Relaxed point defects in AlGaS3 (Cc)

Each is one defect in a periodic cell, named by the atoms that it adds and removes. Nearby atoms may have rearranged, and its site needn't be the most stable one. Unless it was free, the lattice is the bulk crystal's, which may come from another functional.

One interstitial H atom (Al10Ga10HS30, charge +1), loosely relaxed in r2SCAN:
51
Lattice="-7.6001 0 -6.0206 5.6255 -9.6767 -0.012 -9.2763 -3.2256 6.0565" pbc="T T T"
Al -1.936 -9.047 -3.724
Ga -3.767 -6.011 -3.658
Al -7.59 -5.831 -3.662
Ga -9.45 -2.764 -3.707
S -3.797 -10.219 -2.996
S -3.814 -3.765 -2.994
S -5.756 -6.97 -2.935
S -1.992 -7.042 -2.871
S -5.747 -0.548 -2.944
S -7.681 -3.773 -2.827
H -8.637 -3.231 -1.021
Al -3.757 -10.193 -0.725
Al -9.389 -7.111 -0.679
Al 1.846 -7.051 -0.689
Al -3.789 -3.856 -0.705
Al -15.045 -3.839 -0.67
Ga -11.336 -3.761 -0.667
Ga -11.231 -10.12 -0.623
Ga 0.053 -10.104 -0.638
Ga -5.579 -6.879 -0.623
Ga 0.03 -3.645 -0.643
S -11.253 -12.354 0.043
S -5.613 -9.146 0.048
S -11.24 -5.944 0.048
S -9.384 -2.704 0.028
S -5.626 -2.674 0.026
S -1.964 -2.664 0.027
S -13.19 -9.128 0.083
S -9.419 -9.13 0.131
S -1.926 -9.137 0.073
S 1.853 -9.089 0.097
S -7.573 -5.945 0.084
S -3.784 -5.87 0.137
S 0.014 -5.868 0.066
S -13.191 -2.678 0.076
S -15.054 -5.858 0.162
Al -5.638 -2.607 2.323
Ga -7.433 -12.457 2.412
Ga -1.789 -9.241 2.402
Al -5.609 -9.056 2.356
Ga -7.431 -6.028 2.413
Al -11.237 -5.837 2.352
S -3.797 -3.778 3.049
S 0.008 -10.266 3.136
S -7.459 -10.218 3.066
S -3.775 -10.226 3.066
S -9.41 -7.001 3.099
S -1.833 -7.001 3.055
S -11.203 -3.77 3.066
S -7.47 -3.779 3.054
S -5.623 -7.028 3.153

One interstitial H atom (Al10Ga10HS30, charge -1), loosely relaxed in r2SCAN:
51
Lattice="-7.6001 0 -6.0206 5.6255 -9.6767 -0.012 -9.2763 -3.2256 6.0565" pbc="T T T"
Al -1.938 -9.055 -3.784
Ga -3.771 -6.011 -3.684
Al -7.603 -5.838 -3.733
Ga -9.426 -2.793 -3.662
S -3.776 -10.226 -3.043
S -5.759 -6.976 -3.003
S -3.799 -3.766 -3.018
S -5.769 -0.556 -2.96
S -2.001 -7.056 -2.909
S -7.628 -3.815 -2.913
Al -15.031 -3.857 -0.76
Al -3.768 -10.26 -0.746
Ga -11.253 -10.064 -0.731
Al 1.838 -7.097 -0.692
Al -9.363 -7.038 -0.716
Ga -5.629 -6.874 -0.694
Al -3.798 -3.835 -0.722
Ga 0.021 -10.111 -0.648
Ga -11.229 -3.634 -0.629
Ga 0.02 -3.64 -0.643
S -11.213 -12.309 -0.018
S -5.587 -9.103 -0.046
S -1.944 -9.124 0.03
S 0.003 -5.893 0.007
S -7.56 -5.811 -0.007
S -5.633 -2.673 0.012
S -1.974 -2.688 0.045
S -13.225 -9.135 0.073
S -9.471 -9.062 0.103
S 1.809 -9.111 0.147
S -11.192 -5.867 0.053
S -3.82 -5.864 0.069
S -13.211 -2.702 0.079
S -9.417 -2.611 0.081
S -15.1 -5.827 0.198
H -7.324 -8.082 1.662
Al -5.873 -8.827 2.248
Ga -7.335 -6.432 2.261
Al -11.205 -5.831 2.342
Al -5.708 -2.66 2.326
Ga -7.435 -12.493 2.39
Ga -1.907 -9.279 2.359
S -3.922 -10.138 3.009
S -1.825 -7.014 3.014
S -7.455 -3.912 3.007
S -7.485 -10.299 3.104
S -0.108 -10.301 3.115
S -9.436 -7.016 3.126
S -3.803 -3.729 3.071
S -11.256 -3.811 3.154
S -5.449 -6.94 3.293

One interstitial H atom (Al10Ga10HS30, charge -3), loosely relaxed in r2SCAN:
51
Lattice="-7.6001 0 -6.0206 5.6255 -9.6767 -0.012 -9.2763 -3.2256 6.0565" pbc="T T T"
Al -1.658 -9.094 -3.751
Al -7.623 -5.958 -3.764
Ga -9.362 -2.732 -3.777
Ga -3.764 -6.069 -3.601
S -3.789 -10.179 -3.066
S -7.59 -3.89 -3.061
S -3.797 -3.833 -2.965
S -1.948 -7.072 -2.898
S -5.758 -7.027 -2.912
S -6.133 -0.985 -2.562
Al -3.768 -10.279 -0.775
Al -14.849 -3.496 -0.758
Al 1.804 -7.136 -0.718
Al -3.687 -3.792 -0.661
Ga -11.227 -3.572 -0.707
Ga -11.299 -10.083 -0.57
Al -9.429 -7.037 -0.645
Ga -5.591 -6.861 -0.608
Ga 0.023 -10.119 -0.474
Ga 0.548 -3.769 -0.5
S -7.387 -11.96 -0.28
S -11.272 -5.836 -0.07
S -11.26 -12.33 -0.039
S 1.948 -9.195 0.037
S -7.582 -5.868 0.02
S -1.857 -2.694 -0.025
S -9.356 -2.641 0.02
S -13.265 -9.13 0.148
S -9.447 -9.091 0.102
S -5.564 -9.064 0.094
S -2.001 -9.142 0.128
S -0.112 -6.269 0.073
S -3.766 -5.859 0.082
S -5.58 -2.733 0.114
S -14.54 -5.162 0.58
H -9.179 -11.884 1.831
Ga -13.727 -3.43 1.93
Al -11.342 -5.761 2.231
Ga -1.905 -9.244 2.413
Al -5.726 -8.97 2.43
Ga -7.564 -5.966 2.356
Al -5.559 -2.612 2.365
S -9.535 -6.833 2.943
S -11.718 -3.713 2.868
S 0.005 -10.179 2.973
S -3.703 -3.762 2.996
S -7.478 -3.686 3.006
S -3.874 -10.159 3.132
S -7.468 -10.084 3.139
S -1.873 -7.024 3.087
S -5.686 -6.869 3.089

One interstitial H atom (Al10Ga10HS30, charge -2, atomic moments summing to 0.6 μB), loosely relaxed in r2SCAN:
51
Lattice="-7.6001 0 -6.0206 5.6255 -9.6767 -0.012 -9.2763 -3.2256 6.0565" pbc="T T T"
Al -1.951 -9.045 -3.762
Ga -3.782 -6.005 -3.686
Al -7.601 -5.848 -3.707
Ga -9.44 -2.799 -3.67
S -5.751 -7.018 -3.052
S -3.784 -10.231 -3.042
S -7.604 -3.783 -2.98
S -3.879 -3.764 -3.016
S -5.776 -0.553 -2.953
S -2.007 -7.041 -2.902
Al -9.38 -7.035 -0.761
Al -3.765 -10.287 -0.75
Ga -11.264 -10.068 -0.744
Al 1.825 -7.09 -0.693
Ga -5.674 -6.914 -0.739
Al -3.847 -3.855 -0.717
Al -15.036 -3.801 -0.748
Ga -0.033 -3.651 -0.68
Ga 0.013 -10.121 -0.638
Ga -11.233 -3.654 -0.598
S -7.58 -5.846 -0.173
S -11.234 -12.299 0.018
S -5.57 -9.137 -0.05
S -1.952 -9.136 0.026
S 0.001 -5.904 0.023
S -2.023 -2.709 0.047
S -13.229 -9.14 0.071
S -9.476 -9.064 0.064
S 1.826 -9.123 0.1
S -11.199 -5.874 0.08
S -3.87 -5.888 0.052
S -15.137 -5.81 0.132
S -13.198 -2.691 0.118
S -5.649 -2.663 0.057
S -9.392 -2.645 0.062
H -7.213 -8.05 1.692
Al -5.804 -8.834 2.26
Ga -7.223 -6.396 2.337
Ga -7.426 -12.497 2.429
Ga -1.914 -9.251 2.366
Al -11.219 -5.886 2.381
Al -5.693 -2.556 2.388
S -3.89 -10.221 2.993
S -1.871 -6.984 2.964
S -7.464 -10.302 3.106
S -0.025 -10.155 3.063
S -9.536 -7.129 3.147
S -7.464 -3.694 3.064
S -3.817 -3.706 3.092
S -11.259 -3.849 3.176
S -5.258 -7.044 3.369

One interstitial H atom (Al10Ga10HS30, atomic moments summing to 0.7 μB), loosely relaxed in r2SCAN:
51
Lattice="-7.6001 0 -6.0206 5.6255 -9.6767 -0.012 -9.2763 -3.2256 6.0565" pbc="T T T"
Al -1.962 -9.052 -3.751
Al -7.614 -5.82 -3.654
Ga -9.504 -2.769 -3.691
Ga -3.796 -6.01 -3.644
S -3.797 -10.201 -2.98
S -3.843 -3.78 -2.966
S -5.782 -6.973 -2.926
S -1.986 -7.029 -2.922
S -7.68 -3.753 -2.883
S -5.775 -0.534 -2.949
H -8.517 -3.057 -0.936
Al -3.667 -10.124 -0.704
Al 1.857 -7.072 -0.7
Al -15.054 -3.825 -0.66
Al -3.802 -3.841 -0.679
Ga -11.227 -10.155 -0.606
Ga 0.041 -10.078 -0.64
Al -9.423 -7.189 -0.621
Ga -5.618 -6.884 -0.607
Ga 0.026 -3.654 -0.626
Ga -11.242 -3.809 -0.521
S -11.325 -12.397 0.017
S -5.588 -9.145 0.043
S -5.644 -2.652 0
S -1.963 -2.662 0.021
S -9.337 -9.256 0.068
S -13.194 -9.152 0.089
S 1.884 -9.115 0.063
S -1.866 -8.968 0.051
S -11.321 -6.219 0.094
S -7.615 -5.963 0.097
S -3.81 -5.873 0.122
S 0.029 -5.884 0.069
S -13.279 -2.628 0.064
S -9.136 -2.515 0.143
S -15.056 -5.856 0.155
Ga -7.475 -12.467 2.339
Al -5.61 -9.055 2.35
Al -11.255 -5.915 2.324
Al -5.633 -2.608 2.302
Ga -1.797 -9.22 2.376
Ga -7.442 -6.017 2.429
S -11.224 -3.804 2.944
S -3.826 -3.749 3.013
S -7.447 -10.227 3.062
S -3.777 -10.215 3.067
S 0.006 -10.248 3.078
S -9.405 -7.019 3.122
S -5.629 -7.028 3.147
S -1.834 -7.004 3.094
S -7.476 -3.775 3.057
